Relaxed structures from a DFT study of Al on Hf's site in HfZrO4 (P21)

They can include metastable forms and reference structures, such as a clean host or a free molecule. Learned potentials proposed many of the starting structures, and made any amorphous part.

A periodic cell (16 Hf, 64 O and 16 Zr atoms), relaxed in r2SCAN:
96
Lattice="-0.0046 0 10.5321 10.0993 0 5.2652 -0.0023 10.1551 5.266" pbc="T T T"
O 2.154 0.708 1.924
Zr 1.182 2.552 2.467
Zr 3.866 0.013 2.798
O 2.894 3.246 3.342
O 0.181 1.278 3.863
O 5.232 1.278 3.863
O 0.181 6.355 3.863
O 0.194 3.817 4.066
O 2.849 0.742 4.568
O 7.9 0.743 4.567
O 2.849 5.82 4.568
Hf 3.876 2.546 5.097
Hf 1.171 0.007 5.435
Hf 6.221 0.007 5.435
Hf 1.171 5.085 5.435
O 2.197 3.282 5.964
O 7.248 3.282 5.964
O 2.197 8.359 5.964
O 4.851 1.278 6.465
O 9.902 1.278 6.464
O 4.851 6.356 6.465
O 4.866 3.816 6.668
O 2.152 0.708 7.19
O 7.203 0.708 7.189
O 2.152 5.785 7.19
O 7.203 5.786 7.19
Zr 1.18 2.552 7.733
Zr 6.231 2.552 7.733
Zr 1.18 7.629 7.733
Zr 6.23 7.629 7.733
Zr 3.864 0.013 8.064
Zr 8.915 0.013 8.064
Zr 3.864 5.09 8.064
Zr 8.914 5.091 8.064
O 2.892 3.246 8.608
O 7.942 3.246 8.607
O 2.892 8.324 8.608
O 7.942 8.324 8.607
O 0.179 1.278 9.129
O 5.229 1.278 9.129
O 0.179 6.355 9.129
O 5.229 6.355 9.129
O 0.192 3.817 9.332
O 5.243 3.817 9.332
O 0.192 8.895 9.332
O 5.243 8.895 9.332
O 2.847 0.742 9.834
O 7.898 0.743 9.833
O 2.847 5.82 9.834
O 7.898 5.82 9.834
Hf 3.874 2.546 10.363
Hf 8.924 2.546 10.362
Hf 3.874 7.623 10.362
Hf 8.924 7.623 10.362
Hf 1.168 0.007 10.701
Hf 6.219 0.007 10.7
Hf 1.168 5.085 10.701
Hf 6.219 5.085 10.701
O 2.195 3.282 11.23
O 7.246 3.282 11.23
O 2.195 8.359 11.23
O 7.246 8.359 11.23
O 4.849 1.278 11.731
O 9.9 1.278 11.73
O 4.849 6.356 11.731
O 9.9 6.356 11.731
O 4.864 3.816 11.934
O 9.914 3.817 11.934
O 4.863 8.894 11.934
O 9.915 8.894 11.934
O 7.2 0.708 12.456
O 2.15 5.785 12.456
O 7.2 5.786 12.456
Zr 6.229 2.552 12.999
Zr 1.178 7.629 12.999
Zr 6.228 7.629 12.999
Zr 8.912 0.013 13.33
Zr 3.861 5.09 13.33
Zr 8.912 5.09 13.33
O 7.94 3.246 13.873
O 2.889 8.324 13.874
O 7.94 8.324 13.874
O 5.227 6.355 14.395
O 5.241 3.817 14.598
O 0.19 8.895 14.598
O 5.241 8.895 14.598
O 7.896 5.82 15.1
Hf 8.922 2.546 15.628
Hf 3.871 7.623 15.628
Hf 8.922 7.623 15.629
Hf 6.217 5.085 15.967
O 7.244 8.359 16.496
O 9.898 6.356 16.997
O 9.912 3.817 17.2
O 4.861 8.894 17.2
O 9.912 8.894 17.2

A periodic cell (1 Al, 15 Hf, 64 O and 16 Zr atoms, charge -1), relaxed in r2SCAN:
96
Lattice="-0.0046 0 10.5321 10.0993 0 5.2652 -0.0023 10.1551 5.266" pbc="T T T"
O 2.16 0.654 1.888
Zr 1.178 2.5 2.4
Zr 3.861 -0.001 2.776
O 2.878 3.22 3.314
O 0.15 1.281 3.791
O 5.21 1.268 3.844
O 0.192 6.403 3.886
O 0.185 3.832 4.058
O 2.833 0.745 4.545
O 7.844 0.756 4.547
O 2.851 5.8 4.58
Hf 3.856 2.535 5.089
Hf 1.173 0.005 5.414
Hf 6.208 0.011 5.441
Hf 1.163 5.084 5.437
O 2.189 3.29 5.938
O 7.239 3.27 5.965
O 2.237 8.349 5.986
O 9.987 1.222 6.343
O 4.839 1.273 6.455
O 4.868 6.339 6.473
O 4.862 3.808 6.685
O 2.139 0.714 7.172
O 7.217 0.738 7.177
O 2.154 5.768 7.2
O 7.212 5.786 7.19
Zr 6.216 2.539 7.733
Zr 1.155 2.555 7.717
Zr 1.202 7.616 7.752
Zr 6.258 7.615 7.752
Zr 8.932 0.004 8.002
Zr 3.864 5.069 8.08
Zr 8.921 5.108 8.085
O 2.876 3.231 8.601
O 7.91 3.285 8.607
O 2.904 8.319 8.628
O 7.987 8.313 8.627
O 5.163 1.248 9.118
O 5.233 6.336 9.131
O 0.175 6.373 9.148
O 0.189 3.858 9.344
O 0.192 8.902 9.338
O 5.264 8.874 9.349
O 5.207 3.788 9.359
O 7.867 0.764 9.791
O 2.834 5.833 9.838
O 7.906 5.84 9.841
O 2.704 0.688 9.856
Hf 8.913 2.548 10.333
Hf 3.806 2.48 10.357
Hf 3.881 7.618 10.38
Hf 8.984 7.693 10.387
Hf 6.226 0.007 10.695
Hf 1.155 5.104 10.717
Hf 6.23 5.067 10.697
O 2.203 3.325 11.227
O 7.248 3.28 11.228
O 2.207 8.37 11.246
O 7.286 8.399 11.259
O 9.912 1.275 11.629
O 4.844 1.259 11.714
O 4.856 6.344 11.726
O 9.904 6.366 11.742
O 9.895 3.824 11.932
O 4.872 3.805 11.956
O 4.865 8.886 11.956
O 9.991 8.892 11.955
O 7.21 0.734 12.434
O 2.145 5.811 12.472
O 7.203 5.797 12.45
Zr 6.229 2.551 13.009
Zr 6.229 7.624 13.008
Zr 1.178 7.665 13.033
Zr 8.915 0.024 13.321
Zr 3.848 5.069 13.325
Zr 8.908 5.101 13.344
Zr 3.791 10.145 13.368
O 7.888 3.32 13.891
O 2.914 8.283 13.88
O 7.945 8.334 13.876
O 10.083 1.426 14.197
O 5.227 6.333 14.386
O 5.21 3.807 14.618
O 5.248 8.873 14.621
O 0.266 9.032 14.696
O 7.885 5.857 15.107
Hf 8.947 2.51 15.615
Hf 3.885 7.598 15.646
Hf 8.927 7.638 15.636
Hf 6.229 5.058 15.966
Al 1.308 9.974 16.119
O 7.268 8.382 16.522
O 9.89 6.367 17.02
O 9.898 3.802 17.203
O 4.889 8.876 17.222
O 9.927 8.901 17.216

A periodic cell (1 Al, 15 Hf, 64 O and 16 Zr atoms, charge +1), relaxed in r2SCAN:
96
Lattice="-0.0046 0 10.5321 10.0993 0 5.2652 -0.0023 10.1551 5.266" pbc="T T T"
O 2.328 0.788 1.678
Zr 1.137 2.591 2.427
O 2.858 3.264 3.333
O 0.178 1.278 3.782
O 5.267 1.264 3.851
O 0.181 6.386 3.863
O 0.189 3.831 4.038
O 2.807 0.769 4.423
O 2.824 5.849 4.548
O 7.9 0.737 4.552
Hf 3.864 2.547 5.065
Hf 1.191 0.004 5.422
Hf 1.165 5.086 5.429
O 7.241 3.242 5.964
O 2.212 3.296 5.952
O 2.165 8.351 5.992
O 4.851 1.235 6.395
O 9.987 1.182 6.39
O 4.854 6.325 6.448
O 4.862 3.777 6.676
O 2.192 0.731 7.242
O 7.182 0.7 7.194
O 2.162 5.761 7.191
O 7.205 5.775 7.167
Zr 6.225 2.523 7.725
Zr 1.166 2.572 7.724
Zr 6.266 7.59 7.715
Zr 1.215 7.588 7.761
Zr 8.913 0.009 8.046
Zr 3.869 5.048 8.055
Zr 8.909 5.107 8.06
Zr 3.997 10.126 8.084
O 7.92 3.266 8.593
O 7.969 8.3 8.601
O 2.902 8.359 8.617
O 2.869 3.206 8.681
O 0.053 1.383 8.959
O 4.973 1.241 9.126
O 5.226 6.332 9.106
O 0.168 6.367 9.145
O 5.251 3.798 9.342
O 0.2 3.851 9.34
O 5.274 8.875 9.315
O 0.2 8.907 9.36
O 7.833 0.793 9.781
O 7.901 5.826 9.817
O 2.828 5.851 9.805
Hf 8.918 2.553 10.336
Hf 3.881 7.59 10.345
Hf 3.885 2.626 10.448
Hf 8.93 7.621 10.369
O 2.454 0.819 10.691
Hf 1.161 5.121 10.703
Hf 6.239 5.083 10.688
Hf 6.269 10.151 10.678
O 7.256 3.286 11.226
O 7.274 8.359 11.241
O 2.23 3.419 11.297
O 2.273 8.429 11.271
O 9.93 1.266 11.631
O 4.878 1.276 11.725
O 4.861 6.336 11.712
O 9.908 6.343 11.735
O 4.876 3.813 11.933
O 9.898 3.814 11.915
O 4.919 8.844 11.905
O 9.928 8.856 11.984
O 7.216 0.724 12.431
O 7.214 5.774 12.444
O 2.163 5.88 12.447
Zr 6.266 2.556 12.996
Zr 6.27 7.579 13.02
Zr 1.184 7.661 13.038
Zr 3.92 10.06 13.169
Zr 8.923 0.02 13.303
Zr 3.836 5.09 13.316
Zr 8.925 5.085 13.339
O 7.923 3.287 13.897
O 7.953 8.336 13.882
O 2.866 8.414 13.931
O 5.2 6.338 14.377
O 5.214 3.805 14.59
O 5.25 8.874 14.578
O 0.191 8.99 14.692
O 7.869 5.857 15.085
Hf 8.967 2.498 15.606
Hf 3.85 7.617 15.641
Hf 8.927 7.627 15.636
Hf 6.224 5.047 15.949
Hf 6.213 10.152 15.948
Al 0.966 9.828 16.131
O 7.266 8.393 16.503
O 9.889 6.361 17.011
O 9.891 3.802 17.186
O 4.876 8.867 17.186
O 9.955 8.894 17.221

A periodic cell (1 Al, 15 Hf, 64 O and 16 Zr atoms, atomic moments summing to 0.9 μB), relaxed in r2SCAN:
96
Lattice="-0.0046 0 10.5321 10.0993 0 5.2652 -0.0023 10.1551 5.266" pbc="T T T"
O 2.191 0.636 1.806
Zr 1.183 2.505 2.386
O 2.882 3.222 3.308
O 0.161 1.272 3.771
O 5.218 1.265 3.832
O 0.194 6.4 3.881
O 0.197 3.826 4.046
O 2.823 0.745 4.532
O 7.86 0.757 4.544
O 2.851 5.803 4.569
Hf 3.861 2.538 5.074
Hf 6.233 0.006 5.424
Hf 1.164 5.082 5.431
O 2.199 3.287 5.945
O 7.245 3.265 5.962
O 2.206 8.343 5.973
O 9.993 1.196 6.329
O 4.845 1.254 6.434
O 4.868 6.335 6.463
O 4.865 3.796 6.675
O 7.208 0.732 7.18
O 2.158 5.766 7.196
O 7.217 5.787 7.183
O 2.164 0.71 7.264
Zr 6.225 2.539 7.723
Zr 1.161 2.576 7.724
Zr 6.265 7.61 7.746
Zr 1.209 7.605 7.756
Zr 8.921 0.004 8.021
Zr 3.886 10.144 8.047
Zr 3.872 5.071 8.061
Zr 8.928 5.104 8.072
O 2.89 3.22 8.627
O 7.919 3.28 8.598
O 2.904 8.324 8.624
O 7.983 8.32 8.624
O -0.004 1.423 8.925
O 5.102 1.257 9.116
O 5.234 6.338 9.12
O 0.18 6.373 9.15
O 5.24 3.809 9.343
O 0.199 3.859 9.337
O 5.255 8.88 9.345
O 0.195 8.904 9.357
O 7.858 0.775 9.791
O 2.842 5.829 9.827
O 7.912 5.842 9.827
O 2.55 0.71 9.955
Hf 8.919 2.549 10.326
Hf 3.872 2.587 10.385
Hf 3.88 7.602 10.366
Hf 8.973 7.676 10.379
Hf 6.225 0.004 10.7
Hf 1.162 5.105 10.714
Hf 6.251 5.088 10.692
Hf 1.177 10.149 10.693
O 2.221 3.345 11.237
O 7.254 3.287 11.223
O 2.232 8.383 11.258
O 7.287 8.39 11.258
O 9.938 1.277 11.623
O 4.828 1.262 11.692
O 4.865 6.346 11.723
O 9.908 6.361 11.741
O 4.873 3.809 11.93
O 9.899 3.823 11.924
O 4.89 8.877 11.952
O 9.975 8.879 11.977
O 7.209 0.741 12.434
O 2.152 5.828 12.465
O 7.21 5.793 12.451
Zr 6.243 2.556 13.001
Zr 6.251 7.605 13.017
Zr 1.188 7.666 13.046
Zr 8.922 0.025 13.32
Zr 3.846 5.08 13.322
Zr 8.92 5.101 13.341
Zr 3.875 10.103 13.293
O 7.898 3.318 13.889
O 2.92 8.306 13.88
O 7.948 8.34 13.885
O 5.222 6.337 14.385
O 5.217 3.808 14.6
O 5.242 8.883 14.619
O 0.241 9.034 14.716
O 7.885 5.86 15.099
Hf 8.958 2.507 15.607
Hf 3.869 7.599 15.647
Hf 8.931 7.632 15.643
Hf 6.234 5.054 15.961
Al 1.151 9.919 16.175
O 7.274 8.392 16.52
O 9.897 6.363 17.02
O 9.908 3.791 17.197
O 4.89 8.871 17.223
O 9.944 8.899 17.232

A periodic cell (1 Al, 15 Hf, 64 O and 16 Zr atoms, charge -1), relaxed in r2SCAN:
96
Lattice="-0.0046 0 10.5321 10.0993 0 5.2652 -0.0023 10.1551 5.266" pbc="T T T"
O 2.097 0.618 1.841
Zr 1.137 2.503 2.398
Zr 3.832 0.002 2.77
O 2.867 3.203 3.304
O 5.196 1.267 3.843
O 0.17 1.285 3.851
O 0.192 6.408 3.883
O 0.175 3.839 4.055
O 2.822 0.733 4.53
O 7.839 0.761 4.556
O 2.862 5.777 4.576
Hf 3.84 2.536 5.081
Hf 1.149 0.021 5.42
Hf 6.193 0.014 5.438
Hf 1.162 5.09 5.439
O 2.17 3.282 5.936
O 7.225 3.265 5.97
O 2.249 8.271 5.967
O 4.809 1.272 6.453
O 9.789 1.325 6.51
O 4.87 6.335 6.468
O 4.852 3.805 6.681
O 2.124 0.711 7.174
O 7.147 0.691 7.207
O 2.138 5.752 7.207
O 7.209 5.792 7.187
Zr 6.207 2.532 7.739
Zr 1.138 2.561 7.729
Zr 6.252 7.625 7.746
Zr 1.182 7.622 7.751
Zr 8.927 0.034 8.01
Zr 3.856 5.066 8.076
Zr 8.918 5.121 8.083
O 2.869 3.219 8.601
O 7.906 3.284 8.604
O 2.895 8.311 8.612
O 7.992 8.323 8.616
O 0.006 1.418 8.989
O 5.155 1.253 9.127
O 5.229 6.339 9.123
O 0.173 6.378 9.146
O 0.178 3.866 9.335
O 0.182 8.909 9.328
O 5.25 8.88 9.33
O 5.203 3.789 9.353
O 2.728 0.647 9.849
O 7.864 0.769 9.797
O 2.837 5.822 9.837
O 7.901 5.847 9.841
Hf 8.908 2.56 10.341
Hf 3.801 2.486 10.361
Hf 3.873 7.617 10.369
Hf 8.981 7.7 10.378
Hf 6.214 0.011 10.696
Hf 1.147 5.111 10.714
Hf 6.223 5.071 10.69
O 2.173 3.3 11.218
O 7.233 3.278 11.227
O 2.194 8.368 11.23
O 7.277 8.39 11.239
O 4.823 1.256 11.72
O 9.887 1.289 11.67
O 4.849 6.341 11.718
O 9.895 6.383 11.743
O 4.851 3.796 11.939
O 9.884 3.835 11.929
O 4.853 8.881 11.934
O 10.015 8.935 11.918
O 7.198 0.729 12.439
O 7.192 5.789 12.446
O 2.141 5.807 12.465
Zr 6.215 2.549 13.006
Zr 6.232 7.629 12.99
Zr 1.175 7.671 13.017
Zr 8.915 0.043 13.334
Zr 3.84 5.063 13.316
Zr 8.897 5.108 13.341
Zr 3.796 10.147 13.35
O 7.875 3.321 13.889
O 2.922 8.271 13.865
O 7.954 8.313 13.854
O 5.232 6.329 14.375
O 5.202 3.805 14.611
O 5.261 8.876 14.598
O 0.29 9.022 14.672
O 7.887 5.847 15.112
Hf 8.931 2.529 15.624
Hf 3.914 7.58 15.62
Hf 8.918 7.645 15.628
Hf 6.225 5.052 15.965
Al 1.392 9.863 16.065
O 7.254 8.381 16.508
O 9.89 6.391 17.015
O 9.906 3.854 17.196
O 4.876 8.877 17.206
O 9.915 8.918 17.208

A periodic cell (1 Al, 31 Hf, 128 O and 32 Zr atoms, charge -1), relaxed in r2SCAN:
192
Lattice="10.1016 -10.1551 -0.0009 -10.1016 -10.1551 0.0009 -10.097 0 -10.5312" pbc="T T T"
Hf -13.961 -15.245 -10.371
Hf -8.933 -15.216 -10.364
Hf -13.984 -10.154 -10.367
Hf -8.926 -10.143 -10.372
Hf -3.872 -10.147 -10.369
Hf -13.973 -5.08 -10.38
Hf -8.928 -5.06 -10.361
Al -18.889 -10.335 -10.211
O -7.892 -16.993 -9.836
O -12.939 -11.939 -9.826
O -7.894 -11.944 -9.838
O -2.814 -11.924 -9.822
O -12.952 -6.872 -9.841
O -7.906 -6.872 -9.848
O -2.842 -6.879 -9.844
O -7.87 -1.802 -9.823
O -10.203 -19.09 -9.452
O -10.298 -8.873 -9.359
O -10.301 -13.954 -9.332
O -5.241 -13.96 -9.347
O -15.356 -8.89 -9.345
O -5.243 -8.881 -9.343
O -10.294 -3.788 -9.33
O -5.232 -3.811 -9.334
O -10.284 -16.517 -9.129
O -5.234 -16.505 -9.132
O -15.315 -11.427 -9.118
O -10.275 -11.414 -9.136
O -5.224 -11.425 -9.131
O -0.106 -11.414 -9.116
O -10.284 -6.333 -9.139
O -5.232 -6.344 -9.133
O -7.946 -19.67 -8.642
O -12.988 -14.531 -8.609
O -7.941 -14.505 -8.611
O -2.9 -14.528 -8.615
O -12.997 -9.438 -8.624
O -7.939 -9.441 -8.624
O -2.871 -9.428 -8.625
O -7.94 -4.378 -8.61
Zr -8.916 -17.82 -8.13
Zr -13.959 -12.691 -8.061
Zr -8.915 -12.678 -8.068
Zr -3.858 -12.687 -8.072
Zr -13.98 -7.603 -8.075
Zr -8.917 -7.598 -8.078
Zr -3.858 -7.601 -8.084
Zr -8.899 -2.531 -8.053
Zr -1.156 -10.15 -7.787
Zr -11.293 -10.142 -7.752
Zr -11.273 -15.232 -7.735
Zr -6.24 -15.234 -7.748
Zr -16.344 -10.153 -7.748
Zr -6.229 -10.14 -7.743
Zr -11.288 -5.056 -7.745
Zr -6.227 -5.067 -7.735
O -7.213 -17.086 -7.216
O -12.255 -11.986 -7.189
O -7.212 -11.974 -7.19
O -2.142 -11.987 -7.206
O -12.267 -6.896 -7.209
O -7.202 -6.906 -7.208
O -2.163 -6.899 -7.191
O -7.19 -1.839 -7.181
O -9.919 -13.954 -6.669
O -4.877 -13.958 -6.682
O -14.98 -8.88 -6.682
O -9.929 -8.88 -6.719
O -4.868 -8.877 -6.685
O 0.164 -8.883 -6.713
O -9.922 -3.803 -6.671
O -4.864 -3.804 -6.667
O -9.907 -16.499 -6.469
O -4.863 -16.493 -6.469
O -14.947 -11.422 -6.457
O -9.91 -11.417 -6.473
O -4.853 -11.416 -6.471
O 0.201 -11.419 -6.464
O -9.907 -6.335 -6.48
O -4.855 -6.338 -6.469
O -7.255 -14.493 -5.97
O -2.207 -14.48 -5.977
O -12.315 -9.404 -5.993
O -7.253 -9.401 -5.987
O -2.204 -9.415 -5.982
O 2.837 -9.408 -5.983
O -7.25 -4.328 -5.97
O -2.197 -4.33 -5.966
Hf -6.233 -17.765 -5.453
Hf -11.282 -7.603 -5.458
Hf -1.182 -7.615 -5.452
Hf -11.27 -12.685 -5.432
Hf -6.226 -12.685 -5.437
Hf -1.177 -12.681 -5.441
Hf -6.223 -7.61 -5.441
Hf -6.213 -2.534 -5.43
Hf -8.937 -15.222 -5.098
Hf -3.882 -15.221 -5.101
Hf -13.98 -10.14 -5.101
Hf -8.925 -10.148 -5.125
Hf -3.885 -10.14 -5.101
Hf 1.169 -10.145 -5.109
Hf -8.93 -5.068 -5.103
Hf -3.872 -5.076 -5.097
O -2.855 -17.019 -4.582
O -7.898 -11.949 -4.567
O -2.852 -11.94 -4.572
O 2.21 -11.936 -4.567
O -7.897 -6.856 -4.596
O -2.857 -6.879 -4.568
O 2.198 -6.865 -4.575
O -2.835 -1.783 -4.557
O -10.284 -8.879 -4.166
O -5.252 -13.949 -4.074
O -0.192 -13.943 -4.074
O -5.256 -8.872 -4.072
O -0.195 -8.871 -4.086
O 4.844 -8.877 -4.084
O -5.236 -3.798 -4.064
O -0.198 -3.787 -4.057
O -5.234 -16.49 -3.866
O -0.197 -16.484 -3.877
O -10.27 -11.407 -3.858
O -5.243 -11.407 -3.857
O -0.181 -11.41 -3.866
O 4.884 -11.418 -3.858
O -5.231 -6.335 -3.863
O -0.191 -6.329 -3.863
O -2.891 -19.573 -3.365
O -2.893 -14.503 -3.358
O -7.961 -9.442 -3.369
O 2.152 -9.439 -3.352
O -7.957 -14.515 -3.338
O 2.157 -14.519 -3.348
O -2.901 -9.436 -3.347
O -2.89 -4.362 -3.347
Zr -3.863 -17.749 -2.801
Zr -3.881 -12.671 -2.803
Zr 1.184 -12.676 -2.805
Zr -8.918 -12.643 -2.778
Zr -8.94 -7.6 -2.822
Zr -3.89 -7.61 -2.793
Zr 1.176 -7.592 -2.812
Zr -3.843 -2.523 -2.789
Zr -6.244 -15.214 -2.475
Zr -1.191 -15.212 -2.464
Zr -11.274 -10.123 -2.482
Zr -1.191 -10.135 -2.478
Zr 3.864 -10.141 -2.483
Zr -6.239 -5.075 -2.463
Zr -1.183 -5.035 -2.453
Zr -6.308 -10.157 -2.432
O -2.201 -16.994 -1.918
O -7.181 -12.027 -1.932
O -2.165 -11.967 -1.927
O 2.896 -11.979 -1.927
O -7.22 -6.916 -1.936
O -2.172 -6.887 -1.93
O 2.884 -6.906 -1.933
O -2.11 -1.836 -1.914
O -10.105 -8.728 -1.603
O -4.867 -13.966 -1.415
O 0.177 -13.932 -1.408
O -4.932 -8.902 -1.409
O 0.168 -8.862 -1.421
O 5.215 -8.878 -1.422
O -4.869 -3.808 -1.413
O 0.19 -3.745 -1.389
O -4.876 -16.495 -1.199
O 0.195 -16.451 -1.198
O -4.861 -11.426 -1.187
O 0.192 -11.399 -1.208
O 5.258 -11.422 -1.203
O -4.879 -6.361 -1.194
O 0.189 -6.312 -1.208
O -9.828 -11.271 -1.111
O -2.208 -14.458 -0.703
O 2.839 -14.478 -0.708
O -7.402 -9.462 -0.677
O -2.224 -9.392 -0.717
O 2.843 -9.41 -0.713
O 7.858 -9.402 -0.723
O -2.196 -4.315 -0.696
O 2.852 -4.346 -0.696
Hf -1.138 -17.806 -0.192
Hf -6.22 -12.703 -0.16
Hf -1.175 -12.677 -0.178
Hf 3.879 -12.691 -0.176
Hf -6.294 -7.67 -0.182
Hf -1.182 -7.597 -0.185
Hf 3.871 -7.61 -0.18
Hf -1.11 -2.454 -0.158

A periodic cell (32 Hf, 128 O and 32 Zr atoms), relaxed in r2SCAN:
192
Lattice="10.1016 -10.1551 -0.0009 -10.1016 -10.1551 0.0009 -10.097 0 -10.5312" pbc="T T T"
Hf -13.974 -15.228 -10.36
Hf -8.924 -15.229 -10.36
Hf -19.025 -10.151 -10.359
Hf -13.975 -10.151 -10.36
Hf -8.924 -10.151 -10.36
Hf -3.873 -10.151 -10.361
Hf -13.975 -5.073 -10.36
Hf -8.924 -5.073 -10.36
O -7.893 -17.026 -9.829
O -12.944 -11.948 -9.829
O -7.893 -11.948 -9.829
O -2.842 -11.948 -9.83
O -12.944 -6.871 -9.829
O -7.893 -6.871 -9.829
O -2.842 -6.871 -9.83
O -7.893 -1.793 -9.829
O -10.292 -13.955 -9.333
O -5.241 -13.955 -9.333
O -15.343 -8.877 -9.332
O -10.292 -8.877 -9.333
O -5.241 -8.877 -9.333
O -0.19 -8.877 -9.334
O -10.292 -3.8 -9.333
O -5.241 -3.8 -9.333
O -10.277 -16.495 -9.126
O -5.226 -16.496 -9.126
O -15.327 -11.418 -9.125
O -10.276 -11.418 -9.125
O -5.226 -11.418 -9.126
O -0.175 -11.418 -9.126
O -10.276 -6.34 -9.125
O -5.226 -6.34 -9.126
O -7.939 -19.598 -8.61
O -12.99 -14.521 -8.609
O -7.939 -14.521 -8.61
O -2.889 -14.521 -8.61
O -12.99 -9.443 -8.609
O -7.939 -9.443 -8.61
O -2.889 -9.443 -8.61
O -7.939 -4.366 -8.61
Zr -8.914 -17.76 -8.063
Zr -13.965 -12.682 -8.063
Zr -8.914 -12.682 -8.063
Zr -3.863 -12.682 -8.064
Zr -13.965 -7.604 -8.063
Zr -8.914 -7.604 -8.063
Zr -3.863 -7.605 -8.064
Zr -8.914 -2.527 -8.063
Zr -11.282 -15.221 -7.733
Zr -6.231 -15.221 -7.733
Zr -16.333 -10.143 -7.732
Zr -11.282 -10.143 -7.733
Zr -6.231 -10.143 -7.733
Zr -1.181 -10.143 -7.734
Zr -11.282 -5.066 -7.733
Zr -6.231 -5.066 -7.733
O -7.205 -17.059 -7.188
O -12.256 -11.982 -7.188
O -7.205 -11.982 -7.188
O -2.155 -11.982 -7.189
O -12.256 -6.904 -7.188
O -7.205 -6.904 -7.188
O -2.155 -6.904 -7.189
O -7.205 -1.827 -7.188
O -9.921 -13.958 -6.671
O -4.87 -13.958 -6.671
O -14.971 -8.881 -6.67
O -9.921 -8.881 -6.671
O -4.87 -8.881 -6.671
O 0.181 -8.881 -6.672
O -9.921 -3.803 -6.671
O -4.87 -3.803 -6.671
O -9.903 -16.495 -6.463
O -4.853 -16.495 -6.463
O -14.954 -11.418 -6.462
O -9.903 -11.417 -6.463
O -4.853 -11.418 -6.463
O 0.198 -11.417 -6.464
O -9.903 -6.34 -6.463
O -4.853 -6.34 -6.463
O -7.254 -14.486 -5.969
O -2.203 -14.486 -5.969
O -12.304 -9.408 -5.968
O -7.254 -9.408 -5.969
O -2.203 -9.408 -5.969
O 2.848 -9.408 -5.969
O -7.254 -4.331 -5.969
O -2.203 -4.331 -5.969
Hf -6.222 -17.767 -5.436
Hf -11.273 -12.689 -5.436
Hf -6.222 -12.689 -5.436
Hf -1.171 -12.689 -5.436
Hf -11.273 -7.612 -5.436
Hf -6.222 -7.612 -5.436
Hf -1.171 -7.612 -5.436
Hf -6.222 -2.534 -5.436
Hf -8.926 -15.228 -5.094
Hf -3.875 -15.228 -5.095
Hf -13.977 -10.151 -5.094
Hf -8.926 -10.151 -5.094
Hf -3.875 -10.151 -5.095
Hf 1.176 -10.151 -5.095
Hf -8.926 -5.073 -5.094
Hf -3.875 -5.073 -5.095
O -2.845 -17.026 -4.564
O -7.895 -11.948 -4.563
O -2.845 -11.948 -4.564
O 2.206 -11.948 -4.564
O -7.895 -6.871 -4.563
O -2.845 -6.871 -4.564
O 2.206 -6.871 -4.564
O -2.845 -1.793 -4.564
O -5.243 -13.955 -4.067
O -0.193 -13.955 -4.067
O -10.294 -8.877 -4.067
O -5.244 -8.877 -4.067
O -0.193 -8.877 -4.067
O 4.858 -8.877 -4.068
O -5.244 -3.8 -4.067
O -0.193 -3.8 -4.067
O -5.228 -16.495 -3.86
O -0.177 -16.496 -3.86
O -10.279 -11.418 -3.859
O -5.228 -11.418 -3.86
O -0.177 -11.418 -3.86
O 4.874 -11.418 -3.861
O -5.228 -6.34 -3.86
O -0.177 -6.34 -3.86
O -2.891 -19.598 -3.344
O -7.942 -14.521 -3.344
O -2.891 -14.521 -3.344
O 2.16 -14.521 -3.344
O -7.942 -9.443 -3.344
O -2.891 -9.443 -3.344
O 2.16 -9.443 -3.345
O -2.891 -4.366 -3.344
Zr -3.866 -17.76 -2.798
Zr -8.916 -12.682 -2.797
Zr -3.865 -12.682 -2.798
Zr 1.185 -12.682 -2.798
Zr -8.916 -7.604 -2.797
Zr -3.866 -7.604 -2.798
Zr 1.185 -7.604 -2.798
Zr -3.866 -2.527 -2.798
Zr -6.234 -15.221 -2.467
Zr -1.183 -15.221 -2.468
Zr -11.284 -10.143 -2.467
Zr -6.234 -10.143 -2.467
Zr -1.183 -10.143 -2.467
Zr 3.868 -10.143 -2.468
Zr -6.234 -5.066 -2.467
Zr -1.183 -5.066 -2.467
O -2.157 -17.059 -1.923
O -7.208 -11.982 -1.922
O -2.157 -11.982 -1.923
O 2.894 -11.982 -1.923
O -7.208 -6.904 -1.922
O -2.157 -6.904 -1.923
O 2.894 -6.904 -1.923
O -2.157 -1.826 -1.923
O -4.872 -13.958 -1.405
O 0.179 -13.958 -1.406
O -9.923 -8.881 -1.405
O -4.872 -8.881 -1.405
O 0.179 -8.881 -1.406
O 5.229 -8.881 -1.406
O -4.872 -3.803 -1.405
O 0.179 -3.803 -1.406
O -4.855 -16.495 -1.197
O 0.196 -16.495 -1.198
O -9.906 -11.418 -1.197
O -4.855 -11.417 -1.197
O 0.196 -11.418 -1.198
O 5.247 -11.417 -1.198
O -4.855 -6.34 -1.197
O 0.196 -6.34 -1.198
O -2.205 -14.486 -0.703
O 2.846 -14.486 -0.703
O -7.256 -9.408 -0.702
O -2.205 -9.408 -0.703
O 2.846 -9.408 -0.703
O 7.896 -9.408 -0.704
O -2.205 -4.331 -0.703
O 2.846 -4.331 -0.703
Hf -1.174 -17.767 -0.17
Hf -6.224 -12.689 -0.17
Hf -1.174 -12.69 -0.17
Hf 3.877 -12.689 -0.171
Hf -6.224 -7.612 -0.17
Hf -1.174 -7.612 -0.17
Hf 3.877 -7.612 -0.171
Hf -1.174 -2.534 -0.17
